Relaxed structures: BiTeI on Sb2Te3

In the stack, the two sheets are strained by up to about 3% to share a cell.

The stack (Bi7I7Sb14Te28), relaxed in r2SCAN+rVV10:
56
Lattice="11.4018 0 0 -5.7009 9.8742 0 0 0 28.8194" pbc="T T F"
Te 0 -0.001 7.023
Te 7.33 1.41 7.022
Te 3.258 2.822 7.022
Te -0.813 4.23 7.022
Te 6.516 5.643 7.022
Te 2.443 7.055 7.022
Te -1.631 8.463 7.023
Sb 4.889 0.942 8.706
Sb 0.813 2.352 8.704
Sb 8.142 3.762 8.707
Sb 4.072 5.169 8.705
Sb 0.001 6.583 8.707
Sb -4.071 7.993 8.701
Sb 3.257 9.405 8.704
Te 2.442 0.472 10.692
Te 9.773 1.878 10.689
Te 5.702 3.293 10.683
Te 1.629 4.704 10.689
Te -2.441 6.111 10.69
Te 4.887 7.524 10.693
Te 0.811 8.933 10.687
Sb 7.331 1.411 12.683
Sb 3.257 2.817 12.678
Sb -0.817 4.229 12.668
Sb 6.515 5.646 12.68
Sb 2.449 7.055 12.668
Sb -1.633 8.468 12.672
Sb -5.7 9.872 12.678
Te -0.008 6.578 14.328
Te 4.883 0.942 14.371
Te 0.833 2.35 14.357
Te 8.146 3.749 14.366
Te 4.078 5.186 14.357
Te -4.077 7.986 14.372
Te 3.249 9.415 14.366
I 6.833 1.112 17.99
I -0.523 2.524 18.006
I 3.561 3.915 18.007
I 7.637 5.353 17.997
I 0.319 6.758 18.041
I 4.39 8.153 17.994
I -2.944 9.581 17.99
Bi 0.309 0.169 20.112
Bi 4.38 1.582 20.107
Bi 8.455 2.987 20.108
Bi 1.125 4.402 20.12
Bi 5.199 5.815 20.11
Bi -2.135 7.224 20.116
Bi 1.938 8.633 20.114
Te 9.272 0.644 21.845
Te 1.939 2.047 21.844
Te 6.009 3.461 21.845
Te -1.32 4.875 21.845
Te 2.753 6.282 21.845
Te 6.822 7.694 21.844
Te -0.501 9.102 21.845
